Relaxed structures from a DFT study of CH3NH2 adsorbed on Si-terminated NbSi2(10-12)

They can include metastable forms and reference structures, such as a clean host or a free molecule. Learned potentials proposed many of the starting structures, and made any amorphous part.

A slab (CH5NNb27Si60), relaxed in rev-vdW-DF2 with the first 45 atoms held:
94
Lattice="14.3393 0 0 -4.658 10.7008 0 0 0 25" pbc="T T F"
Si 10.837 1.617 6
Si 6.56 2.243 6.037
Si -0.275 5.184 6
Si 9.787 5.81 6.037
Si 2.952 8.751 6
Si -1.325 9.377 6.037
Si 13.782 0.504 6.487
Si 2.67 4.071 6.487
Si 5.897 7.638 6.487
Nb 8.364 0.541 6.881
Si 4.105 1.081 6.863
Nb 11.592 4.108 6.881
Si 7.332 4.648 6.863
Nb 0.479 7.674 6.881
Si 10.559 8.215 6.863
Nb 0.284 2.986 7.313
Nb 3.511 6.553 7.313
Nb 6.738 10.12 7.313
Nb 1.702 0.082 7.744
Nb 4.929 3.648 7.744
Nb 8.156 7.215 7.744
Si 9.119 3.031 7.763
Si -1.993 6.598 7.763
Si 1.234 10.165 7.763
Si 12.238 1.901 8.138
Si 1.126 5.468 8.138
Si 4.353 9.035 8.138
Si 6.803 2.023 8.588
Si 2.526 2.649 8.626
Si 10.03 5.59 8.588
Si 5.753 6.216 8.626
Si -1.082 9.157 8.588
Si 8.981 9.783 8.626
Si 9.748 0.911 9.076
Si -1.364 4.478 9.076
Si 1.863 8.045 9.076
Nb 4.331 0.947 9.47
Si 0.071 1.487 9.451
Nb 7.558 4.514 9.47
Si 3.298 5.054 9.451
Nb 10.785 8.081 9.47
Si 6.525 8.621 9.451
Nb 10.589 3.393 9.901
Nb -0.523 6.96 9.901
Nb 2.704 10.526 9.901
Nb 12.007 0.494 10.309
Si 5.086 3.438 10.316
Nb 0.893 4.066 10.312
Si 8.308 6.992 10.317
Nb 4.117 7.631 10.316
Si -2.801 10.558 10.319
Si 8.224 2.307 10.704
Si 11.447 5.869 10.706
Si 0.336 9.433 10.751
Si 2.729 2.438 11.242
Si 12.839 3.067 11.181
Si 1.715 6.657 11.197
Si 4.951 10.202 11.178
Si 5.959 6.006 11.253
Si 9.184 9.57 11.254
Si 5.723 1.355 11.667
Si 8.934 4.897 11.71
Si -2.143 8.461 11.715
Nb 0.314 1.382 12.035
Nb 3.545 4.951 12.025
Nb 6.768 8.522 12.036
Si 10.465 1.899 12.211
Si -0.638 5.465 12.217
Si 2.574 9.04 12.243
Nb 3.356 0.226 12.403
Nb 6.587 3.781 12.403
Nb 9.811 7.341 12.389
Si 12.275 0.221 12.946
Nb 7.971 0.899 12.859
Si 1.174 3.748 12.948
Nb 11.192 4.444 12.859
Si 4.394 7.365 12.949
Nb 0.103 8.022 13.001
Si 4.203 2.646 13.198
Si 7.427 6.207 13.211
Si -3.663 9.766 13.2
Si 12.793 2.584 13.574
Si 8.918 3.297 13.603
Si 1.718 6.082 13.555
Si -2.252 6.826 13.556
Si 4.934 9.751 13.573
Si 1.025 10.54 13.559
N 0.041 8.221 15.404
H -0.644 8.965 15.581
H -0.41 7.352 15.71
H 1.741 9.385 15.902
H 1.961 7.626 16.04
C 1.258 8.451 16.22
H 1.023 8.511 17.293

A slab (CH5NNb27Si60), relaxed in rev-vdW-DF2 with the first 45 atoms held:
94
Lattice="14.3393 0 0 -4.658 10.7008 0 0 0 25" pbc="T T F"
Si 10.837 1.617 6
Si 6.56 2.243 6.037
Si -0.275 5.184 6
Si 9.787 5.81 6.037
Si 2.952 8.751 6
Si -1.325 9.377 6.037
Si 13.782 0.504 6.487
Si 2.67 4.071 6.487
Si 5.897 7.638 6.487
Nb 8.364 0.541 6.881
Si 4.105 1.081 6.863
Nb 11.592 4.108 6.881
Si 7.332 4.648 6.863
Nb 0.479 7.674 6.881
Si 10.559 8.215 6.863
Nb 0.284 2.986 7.313
Nb 3.511 6.553 7.313
Nb 6.738 10.12 7.313
Nb 1.702 0.082 7.744
Nb 4.929 3.648 7.744
Nb 8.156 7.215 7.744
Si 9.119 3.031 7.763
Si -1.993 6.598 7.763
Si 1.234 10.165 7.763
Si 12.238 1.901 8.138
Si 1.126 5.468 8.138
Si 4.353 9.035 8.138
Si 6.803 2.023 8.588
Si 2.526 2.649 8.626
Si 10.03 5.59 8.588
Si 5.753 6.216 8.626
Si -1.082 9.157 8.588
Si 8.981 9.783 8.626
Si 9.748 0.911 9.076
Si -1.364 4.478 9.076
Si 1.863 8.045 9.076
Nb 4.331 0.947 9.47
Si 0.071 1.487 9.451
Nb 7.558 4.514 9.47
Si 3.298 5.054 9.451
Nb 10.785 8.081 9.47
Si 6.525 8.621 9.451
Nb 10.589 3.393 9.901
Nb -0.523 6.96 9.901
Nb 2.704 10.526 9.901
Nb 12.007 0.497 10.313
Si 5.088 3.43 10.321
Nb 0.893 4.062 10.306
Si 8.301 6.986 10.31
Nb 4.119 7.628 10.308
Si -2.783 10.578 10.321
Si 8.219 2.304 10.71
Si 11.457 5.859 10.699
Si 0.342 9.434 10.709
Si 12.829 3.071 11.167
Si 1.72 6.637 11.182
Si 4.954 10.204 11.184
Si 2.735 2.437 11.252
Si 5.952 6.003 11.272
Si 9.142 9.566 11.277
Si 5.712 1.338 11.711
Si 8.93 4.882 11.703
Si -2.151 8.433 11.7
Nb 0.311 1.412 12.016
Nb 3.534 4.949 12.037
Nb 6.769 8.516 12.047
Si 10.457 1.905 12.224
Si -0.653 5.481 12.224
Si 2.578 9.04 12.212
Nb 9.819 7.317 12.349
Nb 3.375 0.203 12.394
Nb 6.581 3.773 12.41
Si 12.269 0.26 12.942
Nb 7.968 0.888 12.866
Si 1.155 3.807 12.942
Nb 11.187 4.462 12.861
Si 4.368 7.358 12.944
Nb 0.078 8.03 12.876
Si 4.188 2.633 13.22
Si 7.467 6.208 13.209
Si -3.639 9.846 13.156
Si 12.862 2.673 13.565
Si 8.914 3.3 13.608
Si 1.701 6.177 13.576
Si -2.215 6.862 13.606
Si 4.902 9.714 13.579
Si 1.038 10.437 13.598
N -4.059 9.657 15.099
H 9.27 9.452 15.154
H -3.568 8.8 15.398
H 0.414 0.997 15.604
H 2.039 0.306 15.845
C 0.964 0.116 15.959
H -3.938 10.613 17.009

A slab (CH5NNb27Si60), relaxed in rev-vdW-DF2 with the first 45 atoms held:
94
Lattice="14.3393 0 0 -4.658 10.7008 0 0 0 25" pbc="T T F"
Si 10.837 1.617 6
Si 6.56 2.243 6.037
Si -0.275 5.184 6
Si 9.787 5.81 6.037
Si 2.952 8.751 6
Si -1.325 9.377 6.037
Si 13.782 0.504 6.487
Si 2.67 4.071 6.487
Si 5.897 7.638 6.487
Nb 8.364 0.541 6.881
Si 4.105 1.081 6.863
Nb 11.592 4.108 6.881
Si 7.332 4.648 6.863
Nb 0.479 7.674 6.881
Si 10.559 8.215 6.863
Nb 0.284 2.986 7.313
Nb 3.511 6.553 7.313
Nb 6.738 10.12 7.313
Nb 1.702 0.082 7.744
Nb 4.929 3.648 7.744
Nb 8.156 7.215 7.744
Si 9.119 3.031 7.763
Si -1.993 6.598 7.763
Si 1.234 10.165 7.763
Si 12.238 1.901 8.138
Si 1.126 5.468 8.138
Si 4.353 9.035 8.138
Si 6.803 2.023 8.588
Si 2.526 2.649 8.626
Si 10.03 5.59 8.588
Si 5.753 6.216 8.626
Si -1.082 9.157 8.588
Si 8.981 9.783 8.626
Si 9.748 0.911 9.076
Si -1.364 4.478 9.076
Si 1.863 8.045 9.076
Nb 4.331 0.947 9.47
Si 0.071 1.487 9.451
Nb 7.558 4.514 9.47
Si 3.298 5.054 9.451
Nb 10.785 8.081 9.47
Si 6.525 8.621 9.451
Nb 10.589 3.393 9.901
Nb -0.523 6.96 9.901
Nb 2.704 10.526 9.901
Nb 12.007 0.497 10.313
Si 5.088 3.43 10.321
Nb 0.893 4.062 10.306
Si 8.301 6.986 10.31
Nb 4.12 7.628 10.308
Si -2.783 10.578 10.32
Si 8.219 2.304 10.71
Si 11.457 5.859 10.699
Si 0.342 9.434 10.709
Si 12.829 3.071 11.167
Si 1.72 6.637 11.182
Si 4.954 10.204 11.184
Si 2.735 2.437 11.252
Si 5.952 6.003 11.272
Si 9.142 9.566 11.276
Si 5.712 1.338 11.711
Si 8.93 4.882 11.703
Si -2.151 8.433 11.7
Nb 0.311 1.412 12.016
Nb 3.534 4.949 12.037
Nb 6.769 8.516 12.047
Si 10.457 1.905 12.224
Si -0.653 5.481 12.224
Si 2.578 9.04 12.212
Nb 9.819 7.318 12.35
Nb 3.375 0.204 12.394
Nb 6.581 3.773 12.41
Si 12.269 0.26 12.942
Nb 7.969 0.888 12.866
Si 1.155 3.807 12.942
Nb 11.187 4.462 12.861
Si 4.368 7.358 12.944
Nb 0.078 8.03 12.876
Si 4.188 2.633 13.219
Si 7.467 6.208 13.209
Si -3.638 9.847 13.155
Si 12.863 2.673 13.565
Si 8.914 3.3 13.608
Si 1.701 6.178 13.576
Si -2.215 6.862 13.606
Si 4.902 9.715 13.579
Si 1.038 10.437 13.598
N -4.044 9.66 15.101
H 9.288 9.445 15.166
H -3.541 8.809 15.399
H 0.411 1 15.603
H 2.046 0.328 15.829
C 0.975 0.126 15.954
H -3.914 10.623 17.007

A slab (CH5NNb27Si60), relaxed in rev-vdW-DF2 with the first 45 atoms held:
94
Lattice="14.3393 0 0 -4.658 10.7008 0 0 0 25" pbc="T T F"
Si 10.837 1.617 6
Si 6.56 2.243 6.037
Si -0.275 5.184 6
Si 9.787 5.81 6.037
Si 2.952 8.751 6
Si -1.325 9.377 6.037
Si 13.782 0.504 6.487
Si 2.67 4.071 6.487
Si 5.897 7.638 6.487
Nb 8.364 0.541 6.881
Si 4.105 1.081 6.863
Nb 11.592 4.108 6.881
Si 7.332 4.648 6.863
Nb 0.479 7.674 6.881
Si 10.559 8.215 6.863
Nb 0.284 2.986 7.313
Nb 3.511 6.553 7.313
Nb 6.738 10.12 7.313
Nb 1.702 0.082 7.744
Nb 4.929 3.648 7.744
Nb 8.156 7.215 7.744
Si 9.119 3.031 7.763
Si -1.993 6.598 7.763
Si 1.234 10.165 7.763
Si 12.238 1.901 8.138
Si 1.126 5.468 8.138
Si 4.353 9.035 8.138
Si 6.803 2.023 8.588
Si 2.526 2.649 8.626
Si 10.03 5.59 8.588
Si 5.753 6.216 8.626
Si -1.082 9.157 8.588
Si 8.981 9.783 8.626
Si 9.748 0.911 9.076
Si -1.364 4.478 9.076
Si 1.863 8.045 9.076
Nb 4.331 0.947 9.47
Si 0.071 1.487 9.451
Nb 7.558 4.514 9.47
Si 3.298 5.054 9.451
Nb 10.785 8.081 9.47
Si 6.525 8.621 9.451
Nb 10.589 3.393 9.901
Nb -0.523 6.96 9.901
Nb 2.704 10.526 9.901
Nb 12.007 0.494 10.309
Si 5.087 3.437 10.315
Nb 0.894 4.066 10.312
Si 8.309 6.992 10.318
Nb 4.117 7.632 10.315
Si -2.8 10.558 10.318
Si 8.224 2.307 10.705
Si 11.448 5.869 10.706
Si 0.336 9.432 10.749
Si 2.729 2.438 11.245
Si 12.839 3.068 11.181
Si 1.714 6.655 11.197
Si 9.182 9.568 11.247
Si 4.951 10.203 11.177
Si 5.959 6.005 11.253
Si 5.723 1.353 11.672
Si 8.933 4.896 11.71
Si -2.15 8.463 11.722
Nb 0.314 1.383 12.035
Nb 3.545 4.952 12.025
Nb 6.768 8.521 12.036
Si 10.464 1.898 12.209
Si -0.636 5.463 12.216
Si 2.575 9.041 12.234
Nb 3.358 0.225 12.399
Nb 6.586 3.781 12.403
Nb 9.812 7.341 12.391
Si 12.277 0.22 12.945
Nb 7.973 0.897 12.863
Si 1.171 3.761 12.949
Nb 11.191 4.442 12.858
Si 4.394 7.366 12.947
Nb 0.093 8.027 13
Si 4.203 2.643 13.2
Si 7.428 6.206 13.211
Si -3.682 9.773 13.195
Si 12.792 2.583 13.575
Si 8.918 3.297 13.603
Si 1.741 6.105 13.559
Si -2.243 6.814 13.555
Si 4.938 9.751 13.573
Si 1.033 10.529 13.562
N 0.083 8.223 15.408
H 0.018 7.245 15.711
H 1.024 8.531 15.68
H -0.845 10.077 15.823
H -1.929 8.669 15.868
C -0.927 9.029 16.137
H -0.79 8.959 17.227

A slab (CH5NNb27Si60), relaxed in rev-vdW-DF2 with the first 45 atoms held:
94
Lattice="14.3393 0 0 -4.658 10.7008 0 0 0 25" pbc="T T F"
Si 10.837 1.617 6
Si 6.56 2.243 6.037
Si -0.275 5.184 6
Si 9.787 5.81 6.037
Si 2.952 8.751 6
Si -1.325 9.377 6.037
Si 13.782 0.504 6.487
Si 2.67 4.071 6.487
Si 5.897 7.638 6.487
Nb 8.364 0.541 6.881
Si 4.105 1.081 6.863
Nb 11.592 4.108 6.881
Si 7.332 4.648 6.863
Nb 0.479 7.674 6.881
Si 10.559 8.215 6.863
Nb 0.284 2.986 7.313
Nb 3.511 6.553 7.313
Nb 6.738 10.12 7.313
Nb 1.702 0.082 7.744
Nb 4.929 3.648 7.744
Nb 8.156 7.215 7.744
Si 9.119 3.031 7.763
Si -1.993 6.598 7.763
Si 1.234 10.165 7.763
Si 12.238 1.901 8.138
Si 1.126 5.468 8.138
Si 4.353 9.035 8.138
Si 6.803 2.023 8.588
Si 2.526 2.649 8.626
Si 10.03 5.59 8.588
Si 5.753 6.216 8.626
Si -1.082 9.157 8.588
Si 8.981 9.783 8.626
Si 9.748 0.911 9.076
Si -1.364 4.478 9.076
Si 1.863 8.045 9.076
Nb 4.331 0.947 9.47
Si 0.071 1.487 9.451
Nb 7.558 4.514 9.47
Si 3.298 5.054 9.451
Nb 10.785 8.081 9.47
Si 6.525 8.621 9.451
Nb 10.589 3.393 9.901
Nb -0.523 6.96 9.901
Nb 2.704 10.526 9.901
Nb 12.008 0.49 10.312
Si 5.081 3.416 10.321
Nb 0.894 4.057 10.308
Nb 4.115 7.63 10.305
Si -2.806 10.55 10.324
Si 8.338 6.996 10.356
Si 8.221 2.304 10.709
Si 11.431 5.879 10.728
Si 0.332 9.438 10.706
Si 12.832 3.067 11.179
Si 5.927 5.97 11.184
Si 1.728 6.634 11.172
Si 4.943 10.214 11.186
Si 2.726 2.425 11.252
Si 9.178 9.539 11.273
Si 5.71 1.32 11.704
Si 8.926 4.905 11.74
Si -2.198 8.438 11.734
Nb 0.31 1.384 12.031
Nb 3.533 4.944 12.032
Nb 6.733 8.512 12.026
Si 10.454 1.897 12.21
Si -0.628 5.442 12.186
Si 2.579 9.03 12.209
Nb 3.363 0.199 12.405
Nb 6.58 3.759 12.406
Nb 9.778 7.343 12.569
Si 12.25 0.201 12.946
Nb 7.961 0.888 12.867
Si 1.166 3.787 12.947
Nb 11.198 4.438 12.864
Si 4.391 7.345 12.938
Nb 0.089 8.015 12.853
Si 4.205 2.632 13.203
Si 7.267 6.202 13.155
Si -3.642 9.826 13.194
Si 12.794 2.562 13.57
Si 8.927 3.284 13.609
Si 1.712 6.17 13.565
Si -2.102 6.795 13.582
Si 4.882 9.709 13.578
Si 1.039 10.427 13.6
N 9.431 7.225 15.005
H 9.109 6.27 15.213
H 10.386 7.27 15.376
H 7.562 8.158 15.354
H 8.98 9.214 15.538
C 8.591 8.204 15.734
H 8.593 8.011 16.817

A slab (CH5NNb27Si60), relaxed in rev-vdW-DF2 with the first 45 atoms held:
94
Lattice="14.3393 0 0 -4.658 10.7008 0 0 0 25" pbc="T T F"
Si 10.837 1.617 6
Si 6.56 2.243 6.037
Si -0.275 5.184 6
Si 9.787 5.81 6.037
Si 2.952 8.751 6
Si -1.325 9.377 6.037
Si 13.782 0.504 6.487
Si 2.67 4.071 6.487
Si 5.897 7.638 6.487
Nb 8.364 0.541 6.881
Si 4.105 1.081 6.863
Nb 11.592 4.108 6.881
Si 7.332 4.648 6.863
Nb 0.479 7.674 6.881
Si 10.559 8.215 6.863
Nb 0.284 2.986 7.313
Nb 3.511 6.553 7.313
Nb 6.738 10.12 7.313
Nb 1.702 0.082 7.744
Nb 4.929 3.648 7.744
Nb 8.156 7.215 7.744
Si 9.119 3.031 7.763
Si -1.993 6.598 7.763
Si 1.234 10.165 7.763
Si 12.238 1.901 8.138
Si 1.126 5.468 8.138
Si 4.353 9.035 8.138
Si 6.803 2.023 8.588
Si 2.526 2.649 8.626
Si 10.03 5.59 8.588
Si 5.753 6.216 8.626
Si -1.082 9.157 8.588
Si 8.981 9.783 8.626
Si 9.748 0.911 9.076
Si -1.364 4.478 9.076
Si 1.863 8.045 9.076
Nb 4.331 0.947 9.47
Si 0.071 1.487 9.451
Nb 7.558 4.514 9.47
Si 3.298 5.054 9.451
Nb 10.785 8.081 9.47
Si 6.525 8.621 9.451
Nb 10.589 3.393 9.901
Nb -0.523 6.96 9.901
Nb 2.704 10.526 9.901
Nb 12.003 0.496 10.306
Si 5.093 3.44 10.32
Si 8.299 6.986 10.318
Nb 4.123 7.628 10.314
Si -2.813 10.55 10.324
Nb 0.909 4.106 10.443
Si 8.222 2.304 10.709
Si 11.407 5.87 10.697
Si 0.334 9.437 10.739
Si 2.81 2.404 11.117
Si 12.855 3.085 11.218
Si 1.764 6.736 11.193
Si 9.177 9.56 11.235
Si 4.949 10.194 11.165
Si 5.973 6.004 11.254
Si 5.728 1.331 11.658
Si 8.917 4.896 11.714
Si -2.158 8.456 11.723
Nb 0.294 1.347 12.047
Nb 3.572 4.935 12.005
Nb 6.765 8.515 12.032
Si -0.832 5.48 12.113
Si 10.463 1.897 12.209
Si 2.579 9.028 12.238
Nb 3.339 0.221 12.409
Nb 6.577 3.771 12.414
Nb 9.792 7.338 12.395
Si 12.26 0.203 12.943
Nb 7.961 0.887 12.867
Nb 11.16 4.446 12.872
Si 4.412 7.338 12.957
Nb 0.08 8.014 12.959
Si 1.735 3.21 13.171
Si 1.301 5.539 13.214
Si 7.42 6.196 13.232
Si -3.706 9.743 13.203
Si 4.207 2.644 13.251
Si 12.717 2.535 13.59
Si 8.895 3.285 13.601
Si -2.281 6.86 13.604
Si 4.969 9.768 13.555
Si 1.005 10.507 13.553
N 0.451 7.884 15.305
H 2.42 7.149 15.521
H 0.008 7.006 15.595
H 2.274 8.921 15.6
H -0.145 8.629 15.683
C 1.806 7.975 15.905
H 1.768 7.925 17.004
